Relaxed structures: amorphous Fe48B22Co21Zr9

A learned potential made each cell by melting and quenching, and DFT then relaxed it at 0 K.

A cell of the glass, with its volume free (B21Co21Fe47Zr9), relaxed in r2SCAN:
98
Lattice="10.3253 0 0 0 10.3253 0 0 0 10.3253" pbc="T T T"
B 1.617 4.192 0.2
Fe 9.734 9.979 0.171
Zr 1.252 1.654 0.347
B 9.644 6.295 0.33
B 7.317 2.678 0.373
Fe 7.275 6.657 0.456
Fe 1.135 7.965 0.466
Fe 5.653 3.885 0.681
B 5.779 0.26 1.006
Co 9.119 2.304 1.051
B 4.301 9.675 1.064
Fe 7.413 9.16 1.35
B 2.709 10.238 1.441
Fe 4.148 1.635 1.489
Fe 3.203 3.906 1.525
Fe 0.976 5.809 1.49
Co 5.22 7.839 1.55
Co 9.376 7.741 1.663
Zr 8.318 4.818 1.987
Fe 3.279 6.318 1.972
Fe 6.621 1.92 2.137
Co 0.701 3.577 2.144
Fe 0.762 9.851 2.325
Co 5.628 5.437 2.396
Fe 8.781 0.401 2.509
B 5.028 3.364 2.567
Fe 2.918 8.562 2.612
B 0.22 1.652 2.673
B 0.94 7.764 2.69
Fe 7.181 7.423 2.914
Fe 2.287 1.401 2.953
Fe 8.882 2.732 3.334
Zr 5.042 9.924 3.342
B 7.488 9.55 3.468
B 1.255 4.943 3.594
Co 10.146 6.349 3.63
B 4.724 2.079 3.676
Fe 9.345 8.528 3.853
B 9.872 4.446 3.967
Fe 4.935 6.989 3.996
Co 6.401 3.87 4.068
Fe 1.007 2.929 4.43
Zr 3.547 4.336 4.351
Fe 2.216 6.71 4.353
Fe 10.27 0.735 4.592
Fe 1.314 8.914 4.606
Zr 6.962 1.419 4.839
B 8.432 10 4.926
Fe 6.751 8.614 5.03
Zr 7.932 5.996 5.324
Zr 2.985 0.929 5.443
B 10.3 7.165 5.418
Co 3.724 8.505 5.415
Fe 9.047 3.308 5.537
Fe 0.651 5.124 5.809
B 3.868 6.527 5.793
Fe 4.994 2.636 5.941
Co 5.367 5.239 6.038
B 5.583 7.278 6.107
Fe 9.369 8.824 6.28
Fe 5.318 9.839 6.524
B 7.497 9.993 6.516
Fe 9 1.155 6.668
Co 0.57 2.417 6.732
Co 1.545 7.623 6.7
Co 0.855 10.184 6.683
Co 2.838 3.25 6.76
Fe 7.108 3.609 6.82
Fe 2.645 5.561 7.185
Co 7.147 8.111 7.276
Co 9.425 6.8 7.382
Fe 6.724 1.393 7.726
Fe 9.336 4.441 7.657
Fe 4.354 1.312 7.845
Fe 4.404 7.137 7.841
Fe 3.137 9.311 7.752
Fe 2.031 1.299 8.156
Fe 6.958 6.114 8.233
Zr 4.906 4.19 8.283
B 0.045 0.672 8.411
Fe 8.531 9.911 8.393
Co 1.29 3.813 8.506
B 2.344 7.362 8.622
Fe 0.769 8.939 8.639
Fe 9.038 2.187 8.942
Fe 0.644 6.163 8.96
Fe 7.473 4.079 9.308
B 8.773 5.728 9.288
Zr 5.844 9.115 9.259
Fe 8.861 7.857 9.47
Co 3.259 2.904 9.639
Co 2.843 5.678 9.738
Co 3.423 0.293 9.797
Fe 5.586 1.829 9.839
Co 9.96 4.239 10.223
Fe 3.457 8.157 10.156
Co 7.57 0.699 10.295
Fe 5.019 6.165 10.25

A cell of the glass, with its volume free (B23Co21Fe49Zr9), relaxed in r2SCAN:
102
Lattice="10.4097 0 0 0 10.4097 0 0 0 10.4097" pbc="T T T"
Fe 9.65 5.431 0.005
Fe 4.506 4.656 0.106
Fe 8.653 7.652 0.068
Co 5.201 0.269 0.304
B 7.66 5.731 0.312
Co 9.612 1.175 0.434
Zr 1.969 5.46 0.531
Zr 2.86 2.343 0.642
Co 0.31 3.225 0.786
Co 5.915 3.031 0.975
B 1.09 0.164 1.054
Fe 8.121 3.8 1.121
Fe 6.313 8.294 1.221
Co 2.156 8.193 1.326
B 4.184 9.021 1.503
Fe 7.163 1.145 1.629
Fe 4.167 6.752 1.829
Fe 6.208 5.298 1.992
Fe 0.096 7.162 1.962
Co 3.096 0.185 2.15
Zr 8.957 9.525 2.191
Co 3.849 4.167 2.346
Fe 8.229 6.574 2.252
B 1.66 3.721 2.426
Fe 0.595 1.594 2.462
Fe 4.806 1.835 2.55
Fe 10.18 4.636 2.496
Co 8.836 2.334 2.779
Fe 5.633 9.956 2.785
B 8.134 4.591 3.065
Fe 6.453 3.282 3.548
Co 2.497 2.241 3.578
Fe 3.768 8.382 3.594
Zr 1.321 9.61 3.637
B 6.799 1.141 3.709
Fe 6.065 7.686 3.74
B 10.093 7.792 3.797
Co 4.623 5.646 4.06
Zr 1.837 6.206 4.085
Fe 0.461 3.289 4.441
Fe 9.479 5.854 4.358
Co 7.088 5.615 4.486
Co 8.257 8.069 4.485
Fe 4.273 3.263 4.633
Fe 8.541 3.514 4.745
Zr 4.237 0.535 4.776
Zr 9.268 0.719 4.844
B 2.392 3.75 5.038
Fe 6.818 9.914 4.991
B 3.726 7.127 5.473
B 4.904 8.554 5.49
B 5.644 4.365 5.587
Fe 6.822 1.983 5.686
Fe 10.404 8.102 5.8
Fe 2.607 8.944 5.787
B 9.631 4.586 6.039
Fe 5.641 6.414 6.222
B 8.559 9.147 6.2
Fe 3.563 4.959 6.303
B 0.141 6.08 6.292
Fe 8.502 6.679 6.435
Zr 1.955 1.735 6.504
Co 1.203 4.381 6.532
Fe 7.43 4.362 6.65
Co 2.008 6.791 6.822
Fe 6.705 8.345 6.771
Fe 4.879 2.672 6.877
Co 5.121 10.227 7.004
Fe 10.39 10.2 7.184
Fe 7.606 0.274 7.442
Zr 9.324 2.417 7.371
B 1.135 8.5 7.442
Fe 4.142 8.106 7.452
B 6.815 2.452 7.794
Fe 5.497 4.772 8.006
Co 9.553 4.907 8.04
Fe 2.438 9.865 7.986
Fe 8.79 8.683 8.21
B 1.77 5.412 8.255
B 5.61 6.95 8.285
Fe 10.372 6.973 8.387
Fe 3.11 3.693 8.487
Fe 3.693 1.32 8.628
Fe 7.608 6.448 8.562
B 5.83 0.761 8.676
Co 3.704 6.099 8.654
B 9.258 0.332 8.928
B 4.417 9.833 8.881
Co 0.873 3.644 8.973
Fe 6.275 8.835 9.051
Fe 0.967 1.241 9.214
Fe 7.502 4.099 9.214
Fe 2.062 7.691 9.203
Co 5.342 2.721 9.256
Fe 7.572 1.724 9.664
B 9.341 3.258 9.747
Fe 0.253 9.334 9.888
Fe 4.221 8.08 10.077
Co 5.897 6.436 10.205
Co 7.91 9.884 10.214
Fe 2.798 10.048 10.309
B 0.377 7.315 10.404

A cell of the glass, with its volume free (B21Co21Fe47Zr9), relaxed in r2SCAN:
98
Lattice="10.3211 0 0 0 10.3211 0 0 0 10.3211" pbc="T T T"
B 6.635 4.453 0.063
Co 8.186 5.843 0.209
Fe 9.955 7.622 0.221
Fe 0.187 0.045 0.32
B 8.751 9.31 0.3
Fe 0.212 2.394 0.694
Co 4.261 7.779 0.842
Fe 5.75 10.171 0.807
Fe 4.31 1.674 1.034
Fe 7.233 8.232 1.044
Co 1.69 8.76 1.059
Fe 0.159 4.992 1.205
Co 8.185 0.679 1.344
Fe 2.36 3.648 1.376
B 6.426 1.594 1.749
Fe 5.494 3.52 1.772
Fe 1.872 0.946 1.928
Zr 8.371 3.394 1.869
Zr 5.956 6.035 2
Fe 3.234 5.842 2.116
B 5.554 8.638 2.196
Co 9.352 8.859 2.338
Fe 3.749 9.813 2.329
Fe 8.742 6.488 2.42
Co 0.785 6.956 2.39
B 2.737 7.861 2.487
Fe 9.878 0.815 2.95
B 1.531 4.958 2.875
Fe 3.499 2.505 3.034
Fe 0.801 2.975 3.127
Fe 6.466 10.225 3.213
Fe 1.224 9.114 3.504
Co 6.989 7.909 3.581
Fe 6.3 2.223 3.723
B 4.579 0.743 3.773
Fe 7.406 4.605 3.842
Fe 10.191 5.131 4.121
B 4.142 5.863 4.092
Co 5.074 4.187 4.195
Fe 2.263 6.582 4.166
Co 9.073 2.858 4.411
Zr 4.357 8.316 4.373
Fe 2.635 4.15 4.64
B 5.825 6.139 4.551
Fe 8.778 9.232 4.679
Zr 2.293 0.736 4.85
B 4.407 2.217 4.772
Fe 8.287 6.433 4.953
Fe 0.204 7.525 5.047
B 6.55 9.376 5.185
Fe 7.563 0.976 5.317
Co 10.045 0.967 5.27
B 7.432 3.202 5.352
Fe 5.145 0.531 5.778
Fe 0.631 3.225 5.769
B 8.817 4.425 5.844
Fe 6.57 7.495 5.911
Co 6.742 4.95 6.085
Fe 1.466 5.764 6.211
Fe 5.676 2.852 6.271
B 9.718 5.998 6.291
Fe 3.38 2.216 6.529
Co 0.603 9.414 6.475
Co 2.405 7.912 6.591
Zr 4.336 5.797 6.684
B 9.043 10.299 6.671
Fe 8.793 7.989 6.84
Fe 4.837 8.776 6.972
Fe 7.103 9.698 7.24
Fe 2.329 4.043 7.395
Zr 8.204 2.356 7.524
Fe 2.974 10.183 7.553
Fe 10.207 4.526 7.673
B 4.385 3.486 7.8
Fe 8.067 5.753 7.817
B 6.409 7.43 7.825
Zr 0.797 1.543 8.015
Fe 0.348 7.055 8.052
B 2.219 5.841 8.276
Co 6.268 4.054 8.408
B 3.081 2.634 8.54
Zr 5.147 1.253 8.602
Fe 9.507 9.64 8.576
Fe 3.392 7.579 8.867
Co 1.436 8.948 8.921
Fe 7.98 7.924 9.125
Fe 5.557 8.784 9.24
Co 7.462 0.097 9.469
Co 1.268 4.132 9.518
B 9.954 5.645 9.497
Co 6.055 6.4 9.53
Co 8.968 3.766 9.602
Zr 4.045 4.669 9.849
B 8.829 1.651 9.947
Co 2.375 1.761 10.07
Fe 3.307 9.952 10.125
Co 6.824 2.379 10.247
Fe 1.797 6.425 10.317

A cell of the glass, with its volume free (B23Co21Fe49Zr9), relaxed in r2SCAN:
102
Lattice="10.4116 0 0 0 10.4116 0 0 0 10.4116" pbc="T T T"
B 7.956 3.778 0.019
Co 0.807 6.192 0.04
Fe 8.45 6.365 0.037
Zr 0.429 0.262 0.126
Co 10.169 8.212 0.314
Fe 1.779 3.805 0.495
B 2.698 6.102 0.672
Fe 5.212 1.188 0.751
Fe 7.786 1.567 0.881
Fe 9.759 2.875 0.874
Fe 4.394 7.45 0.853
B 10.34 4.852 1.186
Fe 3.021 10.187 1.193
Fe 6.249 3.372 1.363
Co 5.476 9.405 1.64
Zr 8.222 9.365 1.558
Co 4.052 4.934 1.746
Fe 1.864 7.901 1.697
Co 6.893 7.169 1.819
Co 1.35 1.969 1.917
Fe 3.765 2.517 1.992
Fe 7.995 4.888 1.955
B 5.966 5.393 2.139
Co 9.816 6.438 2.306
B 10.306 8.273 2.399
B 8.202 2.95 2.459
Fe 1.745 5.514 2.559
B 4.449 0.502 2.728
Fe 9.412 1.337 2.788
Fe 0.679 10.004 2.84
Fe 10.131 3.929 3.075
Fe 4.783 6.973 3.156
Fe 3.361 8.962 3.225
Zr 6.7 1.253 3.432
Fe 2.617 0.867 3.519
Fe 5.472 3.85 3.499
Co 6.322 8.761 3.702
B 8.706 5.669 3.808
B 4.356 1.911 3.929
Fe 2.641 3.609 3.931
Co 6.788 5.933 3.944
Co 1.187 7.518 3.87
Fe 0.683 1.931 4.247
Fe 8.077 3.738 4.508
Zr 8.925 8.144 4.513
B 9.557 0.346 4.797
Fe 4.228 5.269 4.828
B 2.099 5.747 4.81
Fe 10.385 5.533 4.954
B 10.075 3.424 5.137
Co 3.262 7.562 5.054
Zr 4.639 10.244 5.285
B 6.271 4.631 5.402
Zr 1.453 9.807 5.438
Fe 5.154 2.821 5.63
Co 7.196 9.968 5.562
Fe 2.762 1.904 5.764
Fe 8.184 1.695 5.913
Zr 5.785 7.324 5.932
B 3.442 3.906 6.104
Co 1.418 3.975 6.217
Co 7.884 5.636 6.212
Fe 1.114 7.321 6.214
Co 0.079 1.803 6.423
B 7.139 3.498 6.552
Co 3.049 5.902 6.777
Fe 9.531 10.002 6.837
Fe 9.375 3.936 6.94
Co 9.316 7.439 7.022
B 7.781 8.685 6.986
Fe 3.228 8.647 7.329
Fe 6.113 1.516 7.4
B 7.604 0.01 7.545
Fe 3.737 0.575 7.644
Zr 5.223 4.744 7.718
Fe 0.59 5.673 7.783
Co 5.913 9.216 7.785
Fe 1.339 0.764 7.944
Fe 3.23 2.915 7.956
B 8.955 5.815 8.105
B 2.165 7.046 8.122
Fe 7.141 6.936 8.272
Fe 0.744 8.722 8.298
Fe 7.617 4.426 8.515
Co 0.95 3.027 8.613
Zr 8.819 1.909 8.687
Fe 4.589 7.219 8.715
Fe 2.565 5.243 9.033
B 9.847 7.106 8.988
Fe 8.574 8.974 9.027
B 4.786 1.55 9.097
B 2.443 9.933 9.112
Fe 6.357 2.75 9.516
Fe 6.764 0.186 9.587
Fe 9.833 4.49 9.56
Fe 4.446 9.667 9.657
Fe 2.465 8.024 9.864
Fe 2.826 1.518 9.978
Fe 4.208 3.495 10.136
Co 6.452 8.141 10.141
B 4.159 5.623 10.169
Co 6.144 5.459 10.408
